Relaxed structures from a DFT study of a C dangling bond (backed by three C, a C on a Si site of the top layer) near the interface of SiO2 on the polar faces of 4H-SiC (model 4)

They can include metastable forms and reference structures, such as a clean host or a free molecule. Learned potentials proposed many of the starting structures, and made any amorphous part.

A reaction's end (C92FH9O62Si118), relaxed in r2SCAN:
282
Lattice="11.0972 0 0 -0.4268 11.089 0 -0.2095 -0.4619 25.8273" pbc="T T T"
C 10.205 9.206 0.548
C 8.88 4.109 0.642
C 1.639 0.384 0.701
C 9.73 1.113 0.711
C 6.707 1.908 0.682
C 0.757 3.321 0.699
C 7.171 9.952 0.692
C 4.175 10.657 0.735
C 3.762 2.566 0.818
C 5.915 4.707 0.801
C 2.938 5.526 0.768
C -0.053 6.27 0.753
C 8.037 7.024 0.785
C 5.065 7.728 0.82
C 2.176 8.552 0.756
Si 6.309 0.144 1.25
Si 0.344 1.6 1.332
Si 8.444 2.363 1.291
Si 2.472 3.809 1.344
Si 10.588 4.56 1.332
Si 1.671 6.78 1.294
Si 9.761 7.513 1.301
Si 0.796 9.738 1.3
Si 8.914 10.45 1.255
Si 3.342 0.833 1.365
Si 7.621 5.296 1.363
Si 4.637 5.998 1.352
Si 6.763 8.229 1.383
Si 5.439 3.048 1.505
Si 3.834 8.963 1.506
C 6.34 0.123 3.19
C 0.354 1.593 3.224
C 8.462 2.343 3.205
C 2.481 3.807 3.244
C 10.594 4.552 3.227
C 1.652 6.785 3.21
C 9.755 7.519 3.21
C 0.786 9.719 3.205
C 8.904 10.456 3.179
C 3.345 0.84 3.255
C 5.468 3.054 3.34
C 7.616 5.288 3.254
C 4.646 6.012 3.255
C 6.766 8.25 3.264
C 3.8 8.98 3.34
Si 9.741 1.099 3.833
Si -0.063 6.286 3.837
Si 10.174 9.234 3.841
Si 7.193 9.981 3.841
Si 1.632 0.356 3.854
Si 6.771 1.828 3.876
Si 3.75 2.568 3.898
Si 0.773 3.319 3.857
Si 8.894 4.056 3.864
Si 5.916 4.793 3.899
Si 2.922 5.537 3.852
Si 8.053 7.019 3.865
Si 5.075 7.737 3.906
Si 2.065 8.493 3.872
Si 4.219 10.721 3.884
C 1.631 0.36 5.744
C 9.739 1.101 5.735
C 0.772 3.318 5.742
C 2.917 5.54 5.739
C -0.071 6.28 5.732
C 10.17 9.239 5.735
C 7.188 9.982 5.741
C 6.768 1.834 5.764
C 3.762 2.574 5.772
C 8.893 4.052 5.753
C 5.915 4.796 5.774
C 8.044 7.016 5.754
C 5.061 7.751 5.779
C 2.058 8.499 5.755
C 4.21 10.72 5.766
Si 8.041 0.607 6.396
Si 5.059 1.347 6.399
Si 2.05 2.091 6.377
Si 10.167 2.821 6.387
Si 7.193 3.56 6.4
Si 4.198 4.307 6.374
Si 1.206 5.045 6.362
Si 9.32 5.78 6.377
Si 6.336 6.521 6.398
Si 3.344 7.263 6.38
Si 0.349 8.005 6.375
Si 8.463 8.747 6.376
Si 5.486 9.486 6.397
Si 2.494 10.226 6.381
Si 10.592 10.964 6.374
C 1.205 5.045 8.25
C 11.017 -0.116 8.27
C 8.034 0.611 8.296
C 5.058 1.345 8.292
C 2.051 2.101 8.262
C 10.165 2.821 8.295
C 7.19 3.562 8.3
C 4.2 4.305 8.253
C 9.312 5.779 8.27
C 6.321 6.524 8.282
C 3.341 7.264 8.268
C 0.344 8.008 8.269
C 8.454 8.749 8.272
C 5.481 9.489 8.299
C 2.493 10.23 8.275
Si 1.634 0.38 8.878
Si 9.73 1.097 8.937
Si 6.76 1.84 8.938
Si 3.768 2.581 8.859
Si 0.773 3.333 8.899
Si 8.898 4.059 8.933
Si 5.901 4.795 8.895
Si 2.916 5.529 8.862
Si -0.077 6.271 8.877
Si 8.026 7.016 8.886
Si 5.044 7.764 8.91
Si 2.061 8.499 8.883
Si 10.159 9.251 8.888
Si 7.188 9.982 8.936
Si 4.197 10.713 8.931
C 3.767 2.579 10.726
C 2.919 5.517 10.738
C 1.634 0.395 10.754
C 9.714 1.097 10.841
C 6.751 1.844 10.842
C 0.77 3.341 10.806
C 8.899 4.062 10.837
C 5.891 4.793 10.781
C -0.072 6.269 10.75
C 8.016 7.016 10.754
C 5.036 7.771 10.799
C 2.059 8.495 10.756
C 10.162 9.258 10.766
C 7.185 9.988 10.837
C 4.192 10.712 10.849
Si 1.641 6.753 11.347
Si 9.741 7.514 11.325
Si 0.787 9.751 11.348
Si 3.339 0.882 11.387
Si 0.328 1.607 11.405
Si 5.45 3.067 11.399
Si 2.501 3.792 11.351
Si 7.596 5.29 11.413
Si 4.609 6.04 11.383
Si 6.756 8.259 11.427
Si 6.335 0.125 11.516
Si 8.445 2.348 11.524
Si 10.601 4.586 11.494
Si 3.735 8.979 11.476
Si 8.891 10.45 11.519
C 9.739 7.508 13.141
C 1.684 6.686 13.189
C 0.838 9.806 13.186
C 0.301 1.611 13.255
C 5.21 3.038 13.328
C 2.646 3.631 13.32
C 7.547 5.272 13.295
C 4.584 6.055 13.25
C 6.764 8.246 13.313
C 6.335 0.106 13.409
C 3.377 1.098 13.362
C 8.391 2.357 13.429
C 3.708 8.988 13.421
C 3.743 2.597 13.473
C 10.64 4.602 13.492
C 8.904 10.415 13.54
Si 1.615 0.431 13.848
Si 8.081 7.019 13.82
Si 5.782 4.797 13.871
Si 2.937 5.475 13.862
Si -0.011 6.476 13.935
Si 5.068 7.735 13.921
Si 1.897 8.431 13.918
Si 10.335 9.109 13.937
Si 9.711 1.123 14.011
Si 0.821 3.26 13.956
Si 8.834 4.091 14.028
Si 4.193 10.761 14.044
Si 7.128 9.934 14.071
Si 6.567 1.822 14.242
C 0.377 8.017 15.143
F 5.138 1.539 15.238
O 8.419 7.015 15.431
O 1.443 0.408 15.488
O 5.646 4.895 15.502
O 2.806 5.389 15.485
O 5.359 7.501 15.531
O 10.038 1.203 15.632
O 0.88 2.999 15.593
O 8.648 4.403 15.646
O 4.182 10.291 15.633
O 7.342 1.991 15.737
O 6.792 9.841 15.704
Si 0.445 1.52 16.169
H 0.383 8.082 16.224
Si 8.464 5.783 16.491
Si 5.607 6.205 16.489
Si 5.455 10.125 16.628
H 3.439 1.067 16.953
H 3.125 1.715 17.118
Si 2.914 5.455 17.102
Si 6.828 1.817 17.261
O 7.037 6.031 17.282
O 9.779 5.809 17.422
O 4.295 6.268 17.444
O 6.176 0.366 17.482
O 1.459 6.05 17.52
O 5.697 2.915 17.626
O 0.534 1.463 17.755
O 4.994 9.132 17.848
O 3.274 4.077 17.875
Si 0.003 6.236 18.233
O 8.06 1.855 18.333
Si 4.57 3.439 18.647
O -0.256 7.807 18.556
Si 0.272 0.905 19.243
O -0.569 10.411 19.18
O 3.95 -0.265 19.399
Si 4.632 9.645 19.354
O 3.871 2.302 19.517
O 0.067 5.286 19.562
Si 0.023 8.979 19.637
O 5.434 4.356 19.696
O 1.618 9.06 19.827
O 10.186 1.815 19.884
Si 8.559 1.95 19.872
O 1.651 0.991 20.081
O 5.964 10.155 20.06
Si 3.267 0.979 20.16
O 2.281 6.517 20.242
O 4.077 8.421 20.275
O 7.954 3.376 20.412
Si 2.568 8.061 20.673
Si 1.117 5.492 20.758
O 8.081 0.768 20.89
Si 6.468 3.888 20.866
O 8.223 9.229 20.934
O 10.575 8.478 21.079
Si 7.103 10.365 21.143
O 1.845 4.182 21.383
O 5.831 2.59 21.59
O 3.69 1.044 21.738
O 8.592 6.722 21.732
Si 9.156 8.238 21.79
O 6.554 5.122 21.906
O 0.424 6.191 22.045
O 2.171 8.221 22.253
Si 4.592 2.142 22.502
O 6.579 10.065 22.646
Si 7.504 6.093 22.762
O 3.791 3.483 22.94
Si 2.463 4.366 22.89
Si 1.413 7.022 23.058
O 2.636 5.942 23.319
O 6.647 7.362 23.387
O 9.191 8.551 23.396
Si 6.257 8.926 23.75
O 5.212 1.525 23.878
O 8.254 5.172 23.908
O 7.655 2.543 24.046
O 4.648 9.017 23.956
O 2.971 -0.353 24.137
O 0.997 1.423 24.1
O 10.121 3.24 24.087
O 1.472 3.918 24.062
O -0.017 10.049 24.067
O 0.334 7.456 24.191
Si 10.373 8.67 24.51
Si 8.656 3.72 24.578
Si 1.473 -0.005 24.671
Si 0.476 2.839 24.678
Si 6.27 2.268 24.853
Si 3.468 9.617 24.868
O 7.05 9.438 25.07
O 5.735 3.828 25.21
O 2.454 8.319 25.195
H 9.524 0.659 25.438
H 2.765 5.074 25.505
H -0.268 5.791 25.486
H 7.785 6.567 25.523
H 3.619 2.116 25.552
H 4.8 7.273 25.555

A reaction's end (C92FH9O62Si118), relaxed in r2SCAN:
282
Lattice="11.0972 0 0 -0.4268 11.089 0 -0.2095 -0.4619 25.8273" pbc="T T T"
C 8.884 4.116 0.642
C 10.211 9.211 0.553
C 1.644 0.39 0.707
C 9.737 1.119 0.715
C 6.712 1.914 0.684
C 0.761 3.326 0.706
C 7.175 9.961 0.683
C 4.179 10.662 0.738
C 3.768 2.57 0.825
C 5.92 4.712 0.807
C 2.946 5.529 0.773
C -0.045 6.275 0.757
C 8.045 7.028 0.787
C 5.07 7.732 0.821
C 2.182 8.556 0.76
Si 6.314 0.149 1.254
Si 0.35 1.604 1.34
Si 8.45 2.368 1.295
Si 10.593 4.565 1.338
Si 1.679 6.783 1.3
Si 9.768 7.516 1.306
Si 0.803 9.743 1.307
Si 8.919 10.456 1.256
Si 3.348 0.837 1.372
Si 2.478 3.813 1.351
Si 7.627 5.3 1.369
Si 4.644 6.003 1.359
Si 6.77 8.235 1.378
Si 5.444 3.053 1.512
Si 3.841 8.967 1.51
C 6.349 0.125 3.193
C 0.363 1.595 3.23
C 8.47 2.345 3.208
C 10.602 4.553 3.232
C 1.662 6.786 3.215
C 9.765 7.52 3.214
C 0.795 9.721 3.211
C 8.912 10.457 3.18
C 3.354 0.842 3.262
C 5.477 3.056 3.346
C 2.49 3.809 3.251
C 7.625 5.29 3.259
C 4.656 6.013 3.261
C 6.776 8.253 3.262
C 3.81 8.982 3.344
Si 9.75 1.1 3.837
Si -0.053 6.287 3.843
Si 10.184 9.235 3.846
Si 7.202 9.982 3.844
Si 1.642 0.358 3.862
Si 6.78 1.829 3.882
Si 3.759 2.569 3.907
Si 0.783 3.32 3.865
Si 8.904 4.058 3.869
Si 5.925 4.794 3.907
Si 2.932 5.538 3.861
Si 8.062 7.021 3.869
Si 5.086 7.739 3.911
Si 2.076 8.494 3.879
Si 4.229 10.722 3.891
C 9.751 1.099 5.738
C 2.93 5.537 5.748
C -0.058 6.279 5.737
C 10.182 9.238 5.739
C 7.2 9.98 5.744
C 1.645 0.36 5.751
C 6.779 1.833 5.771
C 3.775 2.572 5.78
C 0.785 3.316 5.75
C 8.905 4.051 5.758
C 5.925 4.794 5.782
C 8.055 7.015 5.758
C 5.074 7.749 5.783
C 2.071 8.497 5.76
C 4.223 10.719 5.772
Si 8.054 0.605 6.4
Si 5.07 1.346 6.41
Si 2.065 2.09 6.391
Si 10.181 2.819 6.392
Si 7.205 3.559 6.407
Si 4.21 4.302 6.388
Si 1.219 5.043 6.372
Si 9.334 5.778 6.382
Si 6.348 6.518 6.406
Si 3.357 7.261 6.388
Si 0.363 8.004 6.381
Si 8.476 8.745 6.38
Si 5.499 9.483 6.403
Si 2.507 10.224 6.388
Si 10.606 10.962 6.379
C -0.062 -0.121 8.273
C 8.051 0.605 8.299
C 5.071 1.342 8.305
C 2.07 2.098 8.277
C 10.181 2.817 8.297
C 7.205 3.559 8.305
C 4.214 4.296 8.27
C 1.22 5.041 8.258
C 9.328 5.776 8.274
C 6.335 6.517 8.29
C 3.357 7.258 8.275
C 0.362 8.004 8.275
C 8.471 8.743 8.275
C 5.497 9.482 8.304
C 2.508 10.224 8.28
Si 1.653 0.375 8.891
Si 9.75 1.092 8.935
Si 6.776 1.837 8.94
Si 3.783 2.576 8.898
Si 0.79 3.329 8.913
Si 8.915 4.055 8.932
Si 5.914 4.787 8.911
Si 2.932 5.523 8.88
Si -0.059 6.266 8.885
Si 8.041 7.01 8.89
Si 5.058 7.756 8.918
Si 2.08 8.493 8.89
Si 10.177 9.246 8.891
Si 7.205 9.975 8.934
Si 4.211 10.706 8.938
C 2.936 5.508 10.747
C 1.657 0.386 10.76
C 9.742 1.089 10.841
C 6.775 1.839 10.838
C 3.787 2.568 10.771
C 0.788 3.336 10.809
C 8.918 4.06 10.839
C 5.906 4.78 10.795
C -0.054 6.264 10.759
C 8.034 7.008 10.76
C 5.054 7.758 10.813
C 2.08 8.487 10.767
C 10.181 9.25 10.768
C 7.206 9.977 10.838
C 4.209 10.7 10.848
Si 9.759 7.507 11.329
Si 3.36 0.872 11.441
Si 0.362 1.602 11.408
Si 5.465 3.054 11.446
Si 2.519 3.782 11.414
Si 7.608 5.283 11.418
Si 4.622 6.02 11.398
Si 1.665 6.742 11.357
Si 6.773 8.247 11.428
Si 0.807 9.746 11.351
Si 6.35 0.116 11.484
Si 8.478 2.342 11.489
Si 10.624 4.577 11.495
Si 3.757 8.969 11.48
Si 8.913 10.442 11.513
C 9.752 7.504 13.147
C 1.7 6.688 13.201
C 0.847 9.786 13.188
C 0.343 1.607 13.261
C 2.631 3.663 13.316
C 7.569 5.271 13.303
C 4.602 6.023 13.272
C 6.781 8.24 13.318
C 6.351 0.119 13.388
C 3.392 1.019 13.369
C 8.455 2.358 13.412
C 5.309 3.008 13.366
C 10.652 4.599 13.505
C 3.736 8.969 13.454
C 8.923 10.413 13.541
C 3.77 2.572 13.786
Si 8.101 7.012 13.822
Si 1.644 0.401 13.868
Si 5.815 4.77 13.902
Si 2.933 5.453 13.884
Si 0.004 6.473 13.941
Si 5.09 7.704 13.928
Si 1.903 8.421 13.929
Si 10.353 9.101 13.939
Si 9.77 1.111 13.999
Si 6.727 1.862 14.014
Si 0.862 3.272 13.964
Si 8.866 4.109 14.027
Si 4.191 10.745 13.978
Si 7.146 9.931 14.062
H 3.743 2.593 14.877
C 0.382 8.012 15.154
O 8.428 6.981 15.436
O 1.371 0.357 15.495
O 5.65 4.891 15.537
O 2.821 5.413 15.521
O 5.375 7.504 15.545
O 10.007 1.252 15.632
O 0.898 2.988 15.602
O 4.284 10.629 15.615
O 6.898 1.954 15.653
O 8.611 4.35 15.654
O 6.797 9.842 15.695
Si 0.439 1.519 16.171
H 0.384 8.078 16.235
Si 8.457 5.749 16.493
Si 5.609 6.209 16.508
Si 5.478 10.181 16.616
F 3.235 1.448 16.936
H 4.105 1.792 16.997
Si 2.895 5.516 17.13
Si 6.723 1.845 17.252
O 7.042 6.017 17.3
O 9.782 5.76 17.407
O 1.442 6.127 17.529
O 4.305 6.289 17.472
O 6.3 0.335 17.568
O 5.414 2.767 17.592
O 0.505 1.454 17.758
O 4.879 9.189 17.773
O 3.192 4.16 17.968
Si -0.024 6.233 18.236
O 7.972 2.097 18.257
O -0.347 7.789 18.575
Si 4.455 3.467 18.715
Si 0.228 0.889 19.233
O 10.475 10.399 19.169
Si 4.579 9.647 19.315
O 3.958 -0.211 19.442
O 3.749 2.373 19.623
O 5.474 4.328 19.648
O 0.051 5.265 19.553
Si -0.024 8.972 19.63
O 10.116 1.802 19.83
Si 8.501 1.996 19.812
O 1.578 9.049 19.774
O 5.962 10.013 20.01
O 1.588 0.96 20.111
Si 3.204 0.993 20.207
O 2.249 6.502 20.232
O 4.018 8.408 20.204
O 7.954 3.397 20.455
Si 2.521 8.054 20.635
O 7.955 0.772 20.738
Si 1.09 5.478 20.758
Si 6.459 3.897 20.881
O 8.255 9.281 20.941
O 10.577 8.487 21.096
Si 7.069 10.354 21.091
O 1.821 4.176 21.394
O 5.795 2.605 21.586
O 8.568 6.751 21.724
O 3.646 1.053 21.781
Si 9.152 8.26 21.801
O 6.526 5.148 21.898
O 0.399 6.188 22.039
O 2.141 8.228 22.217
Si 4.568 2.155 22.519
O 6.555 10.082 22.608
Si 7.488 6.112 22.759
O 3.782 3.506 22.95
Si 2.446 4.379 22.897
Si 1.393 7.032 23.039
O 2.62 5.959 23.302
O 6.637 7.385 23.383
O 9.184 8.561 23.408
Si 6.248 8.954 23.736
O 5.208 1.54 23.883
O 8.242 5.179 23.892
O 4.641 9.036 23.947
O 7.653 2.552 24.042
O 2.968 -0.346 24.143
O 0.999 1.435 24.105
O 10.12 3.251 24.089
O 1.466 3.934 24.077
O -0.024 10.063 24.072
O 0.33 7.47 24.181
Si 10.372 8.682 24.516
Si 8.653 3.731 24.577
Si 1.471 0.005 24.678
Si 0.473 2.848 24.687
Si 6.273 2.276 24.858
Si 3.466 9.625 24.874
O 7.041 9.472 25.055
O 5.742 3.836 25.215
O 2.456 8.325 25.197
H 9.533 0.666 25.442
H 2.774 5.077 25.51
H -0.259 5.796 25.49
H 7.797 6.567 25.524
H 3.624 2.12 25.558
H 4.802 7.276 25.556

A reaction's end (C92FH9O62Si118), relaxed in r2SCAN:
282
Lattice="11.0972 0 0 -0.4268 11.089 0 -0.2095 -0.4619 25.8273" pbc="T T T"
C 8.887 4.118 0.642
C 10.216 9.213 0.552
C 1.648 0.391 0.707
C 9.74 1.121 0.715
C 6.716 1.916 0.686
C 0.764 3.327 0.708
C 7.178 9.962 0.678
C 4.183 10.663 0.739
C 3.771 2.572 0.826
C 5.924 4.714 0.809
C 2.949 5.531 0.775
C -0.042 6.277 0.757
C 8.048 7.03 0.786
C 5.073 7.734 0.822
C 2.185 8.558 0.762
Si 6.318 0.15 1.252
Si 0.353 1.605 1.34
Si 8.453 2.37 1.295
Si 10.596 4.566 1.338
Si 1.682 6.785 1.3
Si 9.771 7.518 1.304
Si 0.807 9.745 1.307
Si 8.922 10.457 1.253
Si 3.351 0.839 1.372
Si 2.481 3.815 1.351
Si 7.63 5.302 1.369
Si 4.647 6.004 1.359
Si 6.773 8.236 1.376
Si 5.448 3.054 1.512
Si 3.844 8.969 1.51
C 6.351 0.126 3.192
C 0.365 1.596 3.23
C 8.473 2.347 3.209
C 10.604 4.556 3.232
C 1.664 6.788 3.216
C 9.766 7.522 3.213
C 0.797 9.723 3.211
C 8.914 10.46 3.179
C 3.357 0.844 3.262
C 5.479 3.058 3.346
C 2.492 3.811 3.251
C 7.627 5.292 3.26
C 4.658 6.015 3.261
C 6.778 8.255 3.261
C 3.812 8.984 3.344
Si 9.752 1.102 3.836
Si -0.052 6.289 3.843
Si 10.185 9.237 3.845
Si 7.204 9.984 3.843
Si 1.644 0.36 3.861
Si 6.782 1.831 3.881
Si 3.761 2.571 3.906
Si 0.784 3.323 3.864
Si 8.905 4.06 3.869
Si 5.927 4.797 3.906
Si 2.933 5.54 3.86
Si 8.064 7.023 3.868
Si 5.087 7.741 3.91
Si 2.077 8.496 3.878
Si 4.231 10.724 3.89
C 9.752 1.101 5.737
C 2.93 5.54 5.748
C -0.058 6.281 5.737
C 10.183 9.24 5.739
C 7.2 9.982 5.743
C 1.645 0.362 5.751
C 6.78 1.835 5.77
C 3.775 2.575 5.78
C 0.786 3.318 5.75
C 8.905 4.054 5.758
C 5.926 4.797 5.781
C 8.056 7.018 5.758
C 5.075 7.752 5.783
C 2.072 8.499 5.761
C 4.223 10.721 5.772
Si 8.055 0.607 6.399
Si 5.07 1.349 6.408
Si 2.065 2.092 6.389
Si 10.181 2.822 6.391
Si 7.205 3.561 6.405
Si 4.21 4.306 6.386
Si 1.219 5.045 6.371
Si 9.334 5.781 6.381
Si 6.348 6.521 6.405
Si 3.357 7.263 6.388
Si 0.363 8.006 6.381
Si 8.476 8.748 6.379
Si 5.5 9.485 6.401
Si 2.507 10.226 6.387
Si 10.606 10.964 6.378
C -0.063 -0.118 8.273
C 8.05 0.608 8.299
C 5.07 1.344 8.303
C 2.068 2.1 8.276
C 10.181 2.82 8.297
C 7.205 3.561 8.304
C 4.213 4.3 8.267
C 1.219 5.044 8.258
C 9.326 5.779 8.274
C 6.334 6.52 8.29
C 3.356 7.261 8.276
C 0.36 8.007 8.276
C 8.47 8.746 8.275
C 5.496 9.485 8.303
C 2.507 10.227 8.279
Si 1.651 0.378 8.889
Si 9.749 1.094 8.935
Si 6.775 1.839 8.937
Si 3.782 2.579 8.891
Si 0.789 3.332 8.912
Si 8.914 4.058 8.931
Si 5.913 4.79 8.908
Si 2.93 5.526 8.879
Si -0.06 6.269 8.884
Si 8.04 7.014 8.891
Si 5.058 7.76 8.917
Si 2.078 8.497 8.891
Si 10.176 9.249 8.892
Si 7.204 9.977 8.935
Si 4.21 10.708 8.935
C 2.933 5.511 10.747
C 1.655 0.39 10.76
C 9.74 1.091 10.842
C 6.773 1.841 10.836
C 3.785 2.573 10.763
C 0.787 3.339 10.81
C 8.917 4.063 10.836
C 5.905 4.784 10.793
C -0.057 6.268 10.758
C 8.032 7.012 10.761
C 5.052 7.761 10.813
C 2.076 8.492 10.768
C 10.179 9.254 10.771
C 7.202 9.979 10.839
C 4.206 10.703 10.845
Si 9.756 7.51 11.331
Si 3.358 0.876 11.427
Si 0.358 1.606 11.409
Si 5.464 3.057 11.435
Si 2.517 3.785 11.41
Si 7.607 5.286 11.416
Si 4.62 6.025 11.397
Si 1.661 6.746 11.355
Si 6.77 8.25 11.433
Si 0.805 9.751 11.357
Si 6.346 0.118 11.483
Si 8.476 2.345 11.488
Si 10.621 4.582 11.494
Si 3.755 8.972 11.48
Si 8.908 10.444 11.515
C 9.749 7.507 13.148
C 1.697 6.69 13.197
C 0.845 9.798 13.197
C 0.336 1.611 13.264
C 2.634 3.659 13.318
C 7.567 5.272 13.299
C 4.599 6.029 13.268
C 6.776 8.242 13.326
C 6.343 0.12 13.385
C 3.392 1.032 13.351
C 8.45 2.359 13.41
C 5.301 3.009 13.353
C 10.649 4.604 13.5
C 3.732 8.973 13.451
C 8.914 10.413 13.543
C 3.775 2.571 13.766
Si 8.098 7.013 13.826
Si 1.644 0.418 13.869
Si 5.811 4.776 13.899
Si 2.934 5.459 13.883
Si 0.002 6.476 13.94
Si 5.085 7.707 13.936
Si 1.901 8.423 13.93
Si 10.348 9.103 13.944
Si 9.761 1.109 13.998
Si 6.722 1.858 14.018
Si 0.851 3.276 13.97
Si 8.861 4.11 14.026
Si 4.185 10.75 13.974
Si 7.133 9.936 14.071
F 3.773 2.577 15.164
C 0.381 8.012 15.155
O 8.429 6.976 15.438
O 1.417 0.412 15.506
O 5.664 4.902 15.525
O 2.804 5.441 15.512
O 10.007 1.222 15.631
O 6.917 1.93 15.645
O 0.847 3.013 15.61
O 5.358 7.502 15.553
O 4.236 10.631 15.612
O 8.605 4.349 15.652
O 6.759 9.864 15.701
Si 0.423 1.533 16.175
H 0.385 8.069 16.236
Si 8.45 5.744 16.498
Si 5.603 6.203 16.512
Si 5.438 10.205 16.622
H 3.33 0.828 17.087
Si 2.89 5.481 17.123
Si 6.718 1.854 17.247
O 7.038 6.023 17.303
H 3.08 1.458 17.377
O 9.775 5.744 17.412
O 1.435 6.089 17.536
O 4.297 6.256 17.475
O 6.215 0.366 17.573
O 5.559 2.901 17.629
O 0.502 1.464 17.762
O 4.85 9.191 17.766
O 3.187 4.104 17.925
O 8.028 2 18.209
Si -0.028 6.209 18.243
O -0.347 7.768 18.578
Si 4.476 3.455 18.683
Si 0.23 0.881 19.237
O 10.497 10.386 19.156
Si 4.589 9.611 19.326
O 3.967 -0.26 19.518
O 3.788 2.313 19.554
O 0.042 5.243 19.564
Si -0.01 8.956 19.623
O 5.38 4.358 19.706
O 10.111 1.777 19.846
Si 8.491 1.969 19.78
O 1.593 9.017 19.752
O 5.995 9.952 19.985
O 1.599 0.955 20.1
Si 3.217 0.982 20.215
O 2.246 6.475 20.232
O 4.035 8.357 20.199
O 7.906 3.38 20.374
Si 2.531 8.026 20.625
O 7.93 0.766 20.728
Si 1.087 5.457 20.764
Si 6.433 3.898 20.864
O 8.288 9.297 20.946
O -0.5 8.482 21.096
Si 7.075 10.34 21.08
O 1.822 4.16 21.407
O 5.799 2.604 21.597
O 8.58 6.757 21.723
O 3.626 1.091 21.792
Si 9.17 8.263 21.802
O 6.555 5.137 21.892
O 0.4 6.175 22.044
O 2.145 8.219 22.204
Si 4.57 2.169 22.53
O 6.55 10.065 22.593
Si 7.502 6.109 22.754
Si 2.452 4.38 22.906
O 3.794 3.522 22.973
Si 1.395 7.029 23.033
O 2.623 5.961 23.305
O 6.645 7.377 23.383
O 9.193 8.562 23.409
Si 6.252 8.945 23.731
O 5.208 1.541 23.89
O 8.257 5.181 23.893
O 4.645 9.028 23.949
O 7.658 2.552 24.044
O 2.974 -0.349 24.142
O 1.013 1.439 24.107
O 10.124 3.244 24.091
O 1.468 3.941 24.086
O -0.02 10.068 24.074
O 0.338 7.474 24.179
Si 10.38 8.684 24.516
Si 8.659 3.731 24.576
Si 1.479 0.007 24.678
Si 0.479 2.849 24.689
Si 6.277 2.278 24.86
Si 3.471 9.623 24.874
O 7.043 9.473 25.049
O 5.749 3.839 25.217
O 2.46 8.326 25.2
H 9.536 0.67 25.442
H 2.777 5.079 25.512
H -0.255 5.798 25.489
H 7.8 6.567 25.523
H 3.628 2.122 25.559
H 4.803 7.277 25.556
